Relaxed structures from a DFT study of these cases:
- the reaction O-H* + HfI4 → O-HfI3* + HI at a full inhibitor layer of (dimethylamino)trimethylsilane (bound by SiMe3(NMe2) + H* → SiC3H9* + C2H7N; 2.5 per nm²), less one molecule per cell, on amorphous HfO2 with 6.7 OH per nm²
- the reaction HfI4 → HfI4* (between the inhibitors) at a full inhibitor layer of (dimethylamino)trimethylsilane (bound by SiMe3(NMe2) + H* → SiC3H9* + C2H7N; 2.5 per nm²), less one molecule per cell, on amorphous HfO2 with 6.7 OH per nm²
- HfI4 adsorbed on a full inhibitor layer of (dimethylamino)trimethylsilane (bound by SiMe3(NMe2) + H* → SiC3H9* + C2H7N; 2.5 per nm²), less one molecule per cell, on amorphous HfO2 with 6.7 OH per nm²
- the reaction O-[C3H9Si]* + HfI4 → O-HfI3* + [C3H9Si]I at a full inhibitor layer of (dimethylamino)trimethylsilane (bound by SiMe3(NMe2) + H* → SiC3H9* + C2H7N; 2.5 per nm²), less one molecule per cell, on amorphous HfO2 with 6.7 OH per nm²
- HfI4 adsorbed on a full inhibitor layer of (dimethylamino)trimethylsilane (bound by SiMe3(NMe2) + H* → SiC3H9* + C2H7N; 2.5 per nm²) on amorphous HfO2 with 6.7 OH per nm²
- the reaction O-[C3H9Si]* + HfI4 → O-HfI3* + [C3H9Si]I at a full inhibitor layer of (dimethylamino)trimethylsilane (bound by SiMe3(NMe2) + H* → SiC3H9* + C2H7N; 2.5 per nm²) on amorphous HfO2 with 6.7 OH per nm²
- the reaction O-H* + HfI4 → O-HfI3* + HI at a full inhibitor layer of (dimethylamino)trimethylsilane (bound by SiMe3(NMe2) + H* → SiC3H9* + C2H7N; 2.5 per nm²) on amorphous HfO2 with 6.7 OH per nm²

They can include metastable forms and reference structures, such as a clean host or a free molecule. Learned potentials proposed many of the starting structures, and made any amorphous part.

A slab (C6H30Hf29I4O63Si2), relaxed in r2SCAN+rVV10 with the first 49 atoms held:
134
Lattice="11.0452 0 0 -0.3012 10.8186 0 0 0 30" pbc="T T F"
H 3.936 6.808 6
O 4.147 7.473 6.655
H 0.503 1.544 7.021
H 2.618 3.776 7.005
O 1.034 0.885 7.479
O 1.971 3.436 7.627
H 6.892 8.544 7.691
O 1.544 9.102 7.87
O 9.528 8.735 8.066
Hf 3.057 7.979 8.209
H 4.377 10.627 8.22
O 2.018 6.307 8.3
O 4.565 9.685 8.312
O 6.901 8.257 8.61
Hf -0.088 9.996 8.559
O 10.165 4.413 8.75
Hf 2.333 1.742 8.914
O 4.261 1.958 8.916
Hf 1.026 4.792 8.981
H 6.879 6.044 8.958
O 9.872 0.572 9.287
O 6.962 5.309 9.578
O 7.571 2.533 9.751
Hf 8.725 8.243 9.782
O 1.72 0.124 9.932
Hf 5.617 9.168 10.042
O 1.548 3.061 10.13
Hf 8.717 4.309 10.109
O 3.958 7.954 10.117
Hf 5.618 2.347 10.356
O 9.403 6.454 10.389
O 10.53 9.066 10.431
O 5.564 0.263 10.567
Hf 8.797 1.012 10.78
O 7.66 9.826 10.836
O 0.983 5.385 10.872
O 5.046 4.194 10.951
O 6.887 7.56 10.973
O 9.74 2.813 11.216
Hf 6.206 5.764 11.69
O 1.466 8.172 11.661
Hf 0.733 10.249 11.7
Hf -0.152 6.857 11.828
Hf 0.517 3.438 11.92
O 7.726 4.499 11.956
O 4.279 2.079 12.061
O 6.846 1.814 12.203
Hf 3.387 7.977 12.179
O 5.192 9.052 12.168
O 9.947 0.159 12.264
O 0.97 1.465 12.33
O 4.171 6.108 12.334
Hf 5.167 0.309 12.645
O 10.29 5.03 12.582
O 2.812 10.172 12.557
Hf 4.007 4.016 12.736
O 9.4 8.087 12.774
Hf 7.381 8.694 12.75
O 2.099 3.775 13.199
O 6.744 6.866 13.481
O 6.682 10.455 13.507
Hf 7.444 3.103 13.648
O 5.708 4.181 13.676
O 0.446 9.89 13.719
O 0.389 6.868 13.881
Hf 10.777 1.059 13.988
O -0.078 3.147 14.22
O 3.036 8.092 14.214
O 8.845 1.724 14.259
O 4.391 0.304 14.529
Hf 10.204 5.136 14.56
Hf 10.158 8.583 14.738
Hf 2.259 10.093 14.713
O 8.251 4.679 14.811
O 7.951 8.751 14.819
H 5.728 4.943 14.964
O 3.215 5.071 15.016
O 1.576 1.2 15.067
Hf 7.916 0.118 15.167
O 6.562 1.835 15.181
Hf 1.839 3.312 15.228
Hf 1.941 6.803 15.334
Hf 7.417 6.707 15.408
O 9.637 10.507 15.381
O 9.461 6.823 15.594
O 3.831 2.781 15.679
O 0.774 5.084 15.735
O 0.989 8.555 15.842
O 5.815 5.407 15.872
Hf 4.941 1.182 16.247
O 3.174 10.375 16.602
O 6.195 10.527 16.621
H 10.049 3.349 16.745
H 6.512 3.343 16.807
Hf 4.13 4.621 16.801
O 6.631 7.827 16.904
H 6.188 9.573 16.886
H 0.129 1.987 17.006
O 3.191 6.533 17.009
O 5.747 3.104 17.36
O 2.303 3.789 17.396
H 2.693 10.23 17.421
C 10.701 2.865 17.472
H 3.338 7.144 17.738
H 6.381 7.359 17.707
H -0.024 6.19 17.896
H 10.036 2.443 18.228
Si 0.938 3.908 18.36
I 8.164 5.141 18.643
H 4.487 8.362 18.574
C 0.542 5.707 18.693
H 1.479 6.253 18.812
O 4.779 5.021 18.989
I 4.099 1.295 19.234
H 2.832 8.01 19.171
Hf 6.129 3.386 19.438
C 3.901 7.937 19.397
I 7.974 1.261 19.452
H -0.02 5.817 19.621
H 1.145 1.989 19.925
C 1.141 3.076 20.014
Si 4.5 6.289 20.111
H 4.055 8.626 20.234
H 6.651 7.509 20.285
H 0.268 3.352 20.615
H 2.034 3.372 20.563
H 2.198 5.75 20.859
C 6.065 6.869 20.95
C 3.181 5.804 21.327
H 6.726 6.108 21.353
H 3.375 4.86 21.832
H 5.732 7.493 21.786
H 3.133 6.583 22.093
I 5.927 3.354 22.174

A slab (C6H30Hf28O63Si2), relaxed in r2SCAN+rVV10 with the first 49 atoms held:
129
Lattice="11.0452 0 0 -0.3012 10.8186 0 0 0 30" pbc="T T F"
H 3.936 6.808 6
O 4.147 7.473 6.655
H 0.503 1.544 7.021
H 2.618 3.776 7.005
O 1.034 0.885 7.479
O 1.971 3.436 7.627
H 6.892 8.544 7.691
O 1.544 9.102 7.87
O 9.528 8.735 8.066
Hf 3.057 7.979 8.209
H 4.377 10.627 8.22
O 2.018 6.307 8.3
O 4.565 9.685 8.312
O 6.901 8.257 8.61
Hf -0.088 9.996 8.559
O 10.165 4.413 8.75
Hf 2.333 1.742 8.914
O 4.261 1.958 8.916
Hf 1.026 4.792 8.981
H 6.879 6.044 8.958
O 9.872 0.572 9.287
O 6.962 5.309 9.578
O 7.571 2.533 9.751
Hf 8.725 8.243 9.782
O 1.72 0.124 9.932
Hf 5.617 9.168 10.042
O 1.548 3.061 10.13
Hf 8.717 4.309 10.109
O 3.958 7.954 10.117
Hf 5.618 2.347 10.356
O 9.403 6.454 10.389
O 10.53 9.066 10.431
O 5.564 0.263 10.567
Hf 8.797 1.012 10.78
O 7.66 9.826 10.836
O 0.983 5.385 10.872
O 5.046 4.194 10.951
O 6.887 7.56 10.973
O 9.74 2.813 11.216
Hf 6.206 5.764 11.69
O 1.466 8.172 11.661
Hf 0.733 10.249 11.7
Hf -0.152 6.857 11.828
Hf 0.517 3.438 11.92
O 7.726 4.499 11.956
O 4.279 2.079 12.061
O 6.846 1.814 12.203
Hf 3.387 7.977 12.179
O 5.192 9.052 12.168
O 9.958 0.169 12.264
O 0.986 1.482 12.342
O 4.179 6.114 12.344
O 2.79 10.179 12.546
Hf 5.162 0.3 12.631
O 10.293 5.04 12.594
Hf 7.388 8.703 12.739
Hf 4.043 3.98 12.804
O 9.406 8.097 12.787
O 2.089 3.918 13.154
O 6.746 6.89 13.47
O 6.7 10.465 13.48
Hf 7.486 3.137 13.603
O 5.797 4.284 13.625
O 0.448 9.907 13.729
O 0.377 6.882 13.917
Hf 10.79 1.067 13.991
O -0.064 3.16 14.216
O 3.006 8.107 14.236
O 8.866 1.739 14.268
O 4.446 0.101 14.524
Hf 10.223 5.161 14.578
Hf 10.152 8.603 14.749
O 8.281 4.706 14.814
O 7.949 8.772 14.829
Hf 2.249 10.078 14.754
H 5.796 4.882 14.973
Hf 7.912 0.141 15.137
O 1.57 1.23 15.072
O 6.558 1.872 15.06
O 3.907 2.842 15.12
Hf 1.862 3.335 15.138
O 3.201 5.202 15.064
Hf 7.42 6.705 15.366
Hf 1.919 6.807 15.37
O 9.631 10.527 15.397
O 9.454 6.846 15.625
O 0.749 5.057 15.804
O 5.876 5.331 15.894
O 0.99 8.623 15.866
Hf 4.909 1.355 16.028
O 3.11 10.697 16.697
O 6.232 10.732 16.69
Hf 4.17 4.705 16.839
O 6.601 7.731 16.901
H 6.128 9.799 16.961
O 3.01 6.546 17.144
H 10.327 2.971 17.221
O 2.403 3.525 17.215
H 0.13 1.43 17.432
H 5.977 7.239 17.444
O 5.051 2.813 17.537
H 2.516 10.732 17.451
C 10.922 2.375 17.922
H 3.041 7.023 17.976
H 5.577 2.94 18.33
Si 1.396 3.296 18.511
H 0.398 5.555 18.527
O 4.828 5.302 18.63
H 10.273 2.141 18.771
H 4.585 8.376 19.072
C 0.917 4.933 19.259
H 7.396 6.961 19.331
H 2.598 1.29 19.368
H 1.801 5.478 19.603
C 2.325 2.272 19.765
Si 5.157 6.118 20.002
H 3.218 7.709 19.99
C 4.31 7.796 19.96
H 3.25 2.777 20.053
H 0.259 4.794 20.121
H 7.521 5.401 20.15
C 7.001 6.364 20.156
H 1.735 2.111 20.671
H 4.595 8.393 20.83
H 7.258 6.871 21.09
H 3.448 4.994 21.425
C 4.526 5.161 21.479
H 5.009 4.183 21.553
H 4.731 5.698 22.409

A slab (C6H30Hf28O63Si2), relaxed in r2SCAN+rVV10 with the first 49 atoms held:
129
Lattice="11.0452 0 0 -0.3012 10.8186 0 0 0 30" pbc="T T F"
H 3.936 6.808 6
O 4.147 7.473 6.655
H 0.503 1.544 7.021
H 2.618 3.776 7.005
O 1.034 0.885 7.479
O 1.971 3.436 7.627
H 6.892 8.544 7.691
O 1.544 9.102 7.87
O 9.528 8.735 8.066
Hf 3.057 7.979 8.209
H 4.377 10.627 8.22
O 2.018 6.307 8.3
O 4.565 9.685 8.312
O 6.901 8.257 8.61
Hf -0.088 9.996 8.559
O 10.165 4.413 8.75
Hf 2.333 1.742 8.914
O 4.261 1.958 8.916
Hf 1.026 4.792 8.981
H 6.879 6.044 8.958
O 9.872 0.572 9.287
O 6.962 5.309 9.578
O 7.571 2.533 9.751
Hf 8.725 8.243 9.782
O 1.72 0.124 9.932
Hf 5.617 9.168 10.042
O 1.548 3.061 10.13
Hf 8.717 4.309 10.109
O 3.958 7.954 10.117
Hf 5.618 2.347 10.356
O 9.403 6.454 10.389
O 10.53 9.066 10.431
O 5.564 0.263 10.567
Hf 8.797 1.012 10.78
O 7.66 9.826 10.836
O 0.983 5.385 10.872
O 5.046 4.194 10.951
O 6.887 7.56 10.973
O 9.74 2.813 11.216
Hf 6.206 5.764 11.69
O 1.466 8.172 11.661
Hf 0.733 10.249 11.7
Hf -0.152 6.857 11.828
Hf 0.517 3.438 11.92
O 7.726 4.499 11.956
O 4.279 2.079 12.061
O 6.846 1.814 12.203
Hf 3.387 7.977 12.179
O 5.192 9.052 12.168
O 9.958 0.168 12.264
O 0.984 1.482 12.341
O 4.177 6.114 12.341
O 2.792 10.178 12.545
Hf 5.159 0.299 12.63
O 10.296 5.04 12.596
Hf 7.388 8.704 12.74
Hf 4.037 3.986 12.793
O 9.406 8.096 12.786
O 2.088 3.906 13.158
O 6.745 6.89 13.469
O 6.696 10.464 13.484
Hf 7.489 3.135 13.603
O 5.794 4.275 13.608
O 0.448 9.908 13.73
O 0.379 6.884 13.921
Hf 10.792 1.068 13.992
O -0.065 3.161 14.223
O 3.006 8.109 14.239
O 8.866 1.735 14.262
O 4.441 0.118 14.523
Hf 10.221 5.162 14.581
Hf 10.151 8.602 14.749
O 8.281 4.702 14.81
O 7.95 8.774 14.829
Hf 2.248 10.081 14.755
H 5.794 4.879 14.929
Hf 7.914 0.139 15.138
O 1.574 1.234 15.072
O 6.565 1.878 15.074
Hf 1.862 3.34 15.148
O 3.197 5.207 15.052
O 3.915 2.859 15.16
Hf 7.412 6.704 15.369
Hf 1.917 6.809 15.381
O 9.632 10.528 15.398
O 9.45 6.848 15.627
O 0.747 5.06 15.809
O 5.872 5.321 15.854
O 0.99 8.626 15.868
Hf 4.914 1.35 16.036
O 3.111 10.694 16.697
O 6.228 10.718 16.684
Hf 4.182 4.701 16.819
O 6.563 7.732 16.882
H 6.12 9.781 16.944
H 10.313 3.027 17.215
O 2.399 3.539 17.226
O 2.997 6.51 17.16
H 0.09 1.466 17.406
H 5.92 7.253 17.42
H 2.512 10.733 17.448
O 5.035 2.805 17.567
C 10.896 2.41 17.906
H 7.642 4.116 17.878
H 3.106 6.968 17.996
H 8.234 5.765 18.114
H 5.548 2.842 18.376
Si 1.384 3.295 18.513
O 4.972 5.45 18.513
C 7.81 4.895 18.628
H 0.408 5.564 18.604
H 10.241 2.179 18.751
H 2.576 1.261 19.32
H 8.579 4.537 19.318
C 0.934 4.917 19.309
Si 6.239 5.364 19.543
H 6.695 7.791 19.649
C 2.289 2.225 19.748
H 1.828 5.441 19.657
H 3.205 2.717 20.083
H 0.288 4.757 20.176
C 6.489 7.01 20.385
H 5.801 3.049 20.475
H 1.675 2.026 20.629
C 5.877 4.071 20.856
H 5.607 7.304 20.959
H 7.338 6.974 21.073
H 4.934 4.297 21.359
H 6.663 4.065 21.616

A slab (C6H30Hf29I4O63Si2), relaxed in r2SCAN+rVV10 with the first 49 atoms held:
134
Lattice="11.0452 0 0 -0.3012 10.8186 0 0 0 30" pbc="T T F"
H 3.936 6.808 6
O 4.147 7.473 6.655
H 0.503 1.544 7.021
H 2.618 3.776 7.005
O 1.034 0.885 7.479
O 1.971 3.436 7.627
H 6.892 8.544 7.691
O 1.544 9.102 7.87
O 9.528 8.735 8.066
Hf 3.057 7.979 8.209
H 4.377 10.627 8.22
O 2.018 6.307 8.3
O 4.565 9.685 8.312
O 6.901 8.257 8.61
Hf -0.088 9.996 8.559
O 10.165 4.413 8.75
Hf 2.333 1.742 8.914
O 4.261 1.958 8.916
Hf 1.026 4.792 8.981
H 6.879 6.044 8.958
O 9.872 0.572 9.287
O 6.962 5.309 9.578
O 7.571 2.533 9.751
Hf 8.725 8.243 9.782
O 1.72 0.124 9.932
Hf 5.617 9.168 10.042
O 1.548 3.061 10.13
Hf 8.717 4.309 10.109
O 3.958 7.954 10.117
Hf 5.618 2.347 10.356
O 9.403 6.454 10.389
O 10.53 9.066 10.431
O 5.564 0.263 10.567
Hf 8.797 1.012 10.78
O 7.66 9.826 10.836
O 0.983 5.385 10.872
O 5.046 4.194 10.951
O 6.887 7.56 10.973
O 9.74 2.813 11.216
Hf 6.206 5.764 11.69
O 1.466 8.172 11.661
Hf 0.733 10.249 11.7
Hf -0.152 6.857 11.828
Hf 0.517 3.438 11.92
O 7.726 4.499 11.956
O 4.279 2.079 12.061
O 6.846 1.814 12.203
Hf 3.387 7.977 12.179
O 5.192 9.052 12.168
O 9.991 0.186 12.227
O 1.015 1.5 12.346
O 4.19 6.123 12.35
Hf 5.188 0.297 12.631
O 10.273 5.045 12.579
O 2.786 10.185 12.553
Hf 4.027 3.96 12.806
O 9.401 8.116 12.833
Hf 7.407 8.691 12.761
O 2.061 4.026 13.152
O 6.779 6.863 13.48
O 6.741 10.46 13.493
Hf 7.457 3.153 13.595
O 5.78 4.301 13.636
O 0.439 9.904 13.729
O 0.392 6.881 13.912
Hf 10.782 1.081 13.966
O 8.843 1.768 14.249
O -0.069 3.167 14.197
O 3.05 8.1 14.238
O 4.501 0.009 14.526
Hf 10.232 5.148 14.554
Hf 2.242 10.066 14.733
O 3.827 2.76 14.794
O 8.259 4.708 14.812
Hf 10.171 8.604 14.834
O 7.88 8.714 14.93
H 5.712 4.972 14.974
O 1.523 1.254 15.08
O 6.503 1.828 15.062
Hf 1.85 3.35 15.112
O 3.256 5.198 15.141
Hf 7.915 0.189 15.17
O 9.596 10.536 15.282
Hf 7.452 6.662 15.363
Hf 1.946 6.793 15.356
O 9.456 6.787 15.564
O 0.783 5.067 15.754
O 1.05 8.628 15.832
Hf 4.75 1.472 15.903
O 5.826 5.43 15.886
H 5.458 9.608 16.144
O 6.066 10.231 16.575
O 3.065 10.807 16.619
Hf 4.165 4.871 16.976
O 2.493 3.515 17.18
O 2.929 6.595 17.222
H 10.372 3.296 17.307
O 6.733 7.53 17.28
O 5.065 2.943 17.394
H 2.568 10.771 17.442
H 5.924 2.939 17.838
H 6.158 6.878 17.756
H 3.09 7.264 17.91
H 10.714 4.882 18.026
I 8.233 1.258 18.066
I 9.736 8.699 18.132
H 1.142 0.892 18.211
C 10.802 3.804 18.175
Hf 6.961 9.319 18.335
Si 1.514 3.307 18.536
O 5.134 5.556 18.585
H 8.064 4.885 18.875
C 1.568 1.508 19.011
H 10.191 3.527 19.038
H 2.585 1.167 19.229
I 4.26 9.083 19.227
H 2.125 5.466 19.599
H 8.01 6.444 19.705
C 7.714 5.397 19.779
H 0.963 1.323 19.903
C 2.105 4.418 19.909
H 6.416 2.689 19.973
Si 5.88 5.137 20.014
H 4.679 2.903 20.107
H 3.083 4.159 20.308
C 5.639 3.318 20.416
H 8.263 4.972 20.625
H 1.391 4.343 20.734
I 7.49 9.518 21.057
C 5.221 6.131 21.442
H 5.435 7.195 21.35
H 5.716 3.186 21.5
H 4.141 6.014 21.552
H 5.689 5.776 22.365

A slab (C6H30Hf29I4O63Si2), relaxed in r2SCAN+rVV10 with the first 49 atoms held:
134
Lattice="11.0452 0 0 -0.3012 10.8186 0 0 0 30" pbc="T T F"
H 3.936 6.808 6
O 4.147 7.473 6.655
H 0.503 1.544 7.021
H 2.618 3.776 7.005
O 1.034 0.885 7.479
O 1.971 3.436 7.627
H 6.892 8.544 7.691
O 1.544 9.102 7.87
O 9.528 8.735 8.066
Hf 3.057 7.979 8.209
H 4.377 10.627 8.22
O 2.018 6.307 8.3
O 4.565 9.685 8.312
O 6.901 8.257 8.61
Hf -0.088 9.996 8.559
O 10.165 4.413 8.75
Hf 2.333 1.742 8.914
O 4.261 1.958 8.916
Hf 1.026 4.792 8.981
H 6.879 6.044 8.958
O 9.872 0.572 9.287
O 6.962 5.309 9.578
O 7.571 2.533 9.751
Hf 8.725 8.243 9.782
O 1.72 0.124 9.932
Hf 5.617 9.168 10.042
O 1.548 3.061 10.13
Hf 8.717 4.309 10.109
O 3.958 7.954 10.117
Hf 5.618 2.347 10.356
O 9.403 6.454 10.389
O 10.53 9.066 10.431
O 5.564 0.263 10.567
Hf 8.797 1.012 10.78
O 7.66 9.826 10.836
O 0.983 5.385 10.872
O 5.046 4.194 10.951
O 6.887 7.56 10.973
O 9.74 2.813 11.216
Hf 6.206 5.764 11.69
O 1.466 8.172 11.661
Hf 0.733 10.249 11.7
Hf -0.152 6.857 11.828
Hf 0.517 3.438 11.92
O 7.726 4.499 11.956
O 4.279 2.079 12.061
O 6.846 1.814 12.203
Hf 3.387 7.977 12.179
O 5.192 9.052 12.168
O 10.002 0.176 12.22
O 1.018 1.502 12.338
O 4.187 6.127 12.345
Hf 5.186 0.3 12.638
O 10.282 5.049 12.594
O 2.794 10.187 12.569
Hf 4.027 3.953 12.806
O 9.409 8.115 12.84
Hf 7.406 8.696 12.753
O 2.062 4.032 13.16
O 6.786 6.87 13.471
O 6.745 10.464 13.474
Hf 7.469 3.16 13.576
O 5.785 4.323 13.622
O 0.45 9.903 13.734
O 0.392 6.869 13.937
Hf 10.787 1.083 13.96
O 8.852 1.777 14.2
O -0.058 3.17 14.203
O 3.017 8.09 14.248
O 4.522 0.017 14.543
Hf 10.242 5.153 14.58
Hf 2.263 10.073 14.741
O 3.842 2.762 14.754
O 8.267 4.735 14.795
Hf 10.166 8.62 14.826
H 5.736 4.961 14.938
O 7.879 8.733 14.918
O 6.504 1.853 15.008
Hf 7.901 0.207 15.143
O 1.538 1.249 15.061
Hf 1.863 3.341 15.121
O 3.236 5.196 15.175
O 9.594 10.558 15.288
Hf 7.449 6.687 15.351
Hf 1.922 6.803 15.394
O 9.459 6.813 15.602
O 0.77 5.03 15.823
Hf 4.773 1.5 15.902
O 5.84 5.426 15.858
O 1.021 8.634 15.861
O 3.367 0.043 16.63
O 6.42 10.651 16.819
Hf 4.199 4.878 16.955
O 2.639 3.375 17.166
O 6.607 7.568 17.193
O 5.217 3.007 17.34
O 2.914 6.571 17.25
H 2.78 0.097 17.39
H 0.531 1.169 17.416
H 6.165 3.122 17.531
I 8.725 2.819 17.564
H 6.078 6.888 17.689
H 3.061 7.213 17.963
I 9.501 9.013 18.225
Hf 6.701 9.383 18.186
C 0.912 1.36 18.42
H 0.232 4.721 18.463
Si 1.923 2.917 18.629
O 5.142 5.659 18.563
H 1.495 0.486 18.733
H 8.373 1.761 18.898
H 0.051 1.383 19.093
C 0.931 4.373 19.225
I 4.112 9.166 19.291
H 3.868 1.655 19.528
H 1.588 5.211 19.476
H 7.734 6.912 19.619
C 3.262 2.506 19.849
H 3.937 3.337 20.04
H 6.052 3.137 20.083
H 0.362 4.118 20.123
Si 5.666 5.619 20.135
H 7.562 4.038 20.162
I 7.536 0.376 20.382
C 6.965 6.943 20.395
C 6.53 4.013 20.518
H 6.547 7.951 20.48
H 2.799 2.235 20.803
H 3.64 6.736 21.073
C 4.247 5.865 21.324
H 7.49 6.769 21.34
H 3.59 4.996 21.379
H 6.563 3.856 21.6
H 4.651 6.027 22.328

A slab (C6H29Hf29I3O63Si2), relaxed in r2SCAN+rVV10 with the first 49 atoms held:
132
Lattice="11.0452 0 0 -0.3012 10.8186 0 0 0 30" pbc="T T F"
H 3.936 6.808 6
O 4.147 7.473 6.655
H 0.503 1.544 7.021
H 2.618 3.776 7.005
O 1.034 0.885 7.479
O 1.971 3.436 7.627
H 6.892 8.544 7.691
O 1.544 9.102 7.87
O 9.528 8.735 8.066
Hf 3.057 7.979 8.209
H 4.377 10.627 8.22
O 2.018 6.307 8.3
O 4.565 9.685 8.312
O 6.901 8.257 8.61
Hf -0.088 9.996 8.559
O 10.165 4.413 8.75
Hf 2.333 1.742 8.914
O 4.261 1.958 8.916
Hf 1.026 4.792 8.981
H 6.879 6.044 8.958
O 9.872 0.572 9.287
O 6.962 5.309 9.578
O 7.571 2.533 9.751
Hf 8.725 8.243 9.782
O 1.72 0.124 9.932
Hf 5.617 9.168 10.042
O 1.548 3.061 10.13
Hf 8.717 4.309 10.109
O 3.958 7.954 10.117
Hf 5.618 2.347 10.356
O 9.403 6.454 10.389
O 10.53 9.066 10.431
O 5.564 0.263 10.567
Hf 8.797 1.012 10.78
O 7.66 9.826 10.836
O 0.983 5.385 10.872
O 5.046 4.194 10.951
O 6.887 7.56 10.973
O 9.74 2.813 11.216
Hf 6.206 5.764 11.69
O 1.466 8.172 11.661
Hf 0.733 10.249 11.7
Hf -0.152 6.857 11.828
Hf 0.517 3.438 11.92
O 7.726 4.499 11.956
O 4.279 2.079 12.061
O 6.846 1.814 12.203
Hf 3.387 7.977 12.179
O 5.192 9.052 12.168
O 9.981 0.179 12.236
O 1.004 1.491 12.327
O 4.188 6.122 12.348
Hf 5.166 0.295 12.63
O 10.28 5.045 12.585
O 2.797 10.189 12.558
Hf 7.403 8.693 12.75
Hf 4.037 3.964 12.81
O 9.401 8.114 12.834
O 2.078 3.975 13.15
O 6.778 6.866 13.472
O 6.733 10.465 13.463
Hf 7.481 3.149 13.586
O 5.796 4.302 13.622
O 0.449 9.9 13.73
O 0.386 6.875 13.922
Hf 10.791 1.079 13.963
O -0.058 3.167 14.192
O 3.024 8.099 14.236
O 8.863 1.773 14.255
O 4.508 0.05 14.539
Hf 10.233 5.157 14.566
Hf 2.257 10.081 14.749
O 8.266 4.723 14.808
Hf 10.167 8.615 14.827
O 3.884 2.795 14.924
H 5.753 4.937 14.929
O 7.868 8.736 14.915
O 1.564 1.24 15.034
Hf 7.899 0.175 15.127
O 6.545 1.862 15.053
Hf 1.861 3.338 15.122
O 3.227 5.2 15.092
O 9.598 10.548 15.292
Hf 7.437 6.677 15.354
Hf 1.931 6.799 15.368
O 9.448 6.811 15.587
O 0.76 5.047 15.795
O 5.843 5.398 15.85
O 1.026 8.633 15.852
Hf 4.839 1.44 15.965
O 3.083 10.813 16.648
O 6.408 10.687 16.815
Hf 4.174 4.815 16.896
H 10.43 2.865 17.11
O 2.493 3.506 17.175
O 2.949 6.545 17.189
O 6.613 7.56 17.191
H 0.246 1.331 17.356
O 5.091 2.912 17.464
H 2.665 10.656 17.5
H 6.054 6.894 17.663
C -0.026 2.28 17.825
H 3.116 7.164 17.921
H 5.79 2.952 18.126
I 9.52 8.969 18.192
Hf 6.719 9.406 18.192
Si 1.461 3.214 18.467
H 0.388 5.44 18.504
O 5.082 5.573 18.52
H 10.354 2.043 18.663
C 0.936 4.83 19.225
H 2.681 1.205 19.302
I 4.131 9.004 19.296
H 7.223 3.522 19.547
H 1.788 5.416 19.577
H 7.794 6.607 19.585
C 2.39 2.178 19.704
H 3.305 2.678 20.031
H 0.287 4.649 20.086
Si 5.658 5.406 20.059
H 5.687 2.899 20.18
C 6.412 3.712 20.259
I 7.511 0.211 20.408
C 7.029 6.639 20.365
H 6.667 7.667 20.474
H 1.779 1.993 20.591
H 3.554 4.789 21.219
H 3.772 6.544 21.221
H 6.86 3.613 21.251
C 4.292 5.59 21.313
H 7.535 6.406 21.306
H 4.705 5.532 22.323
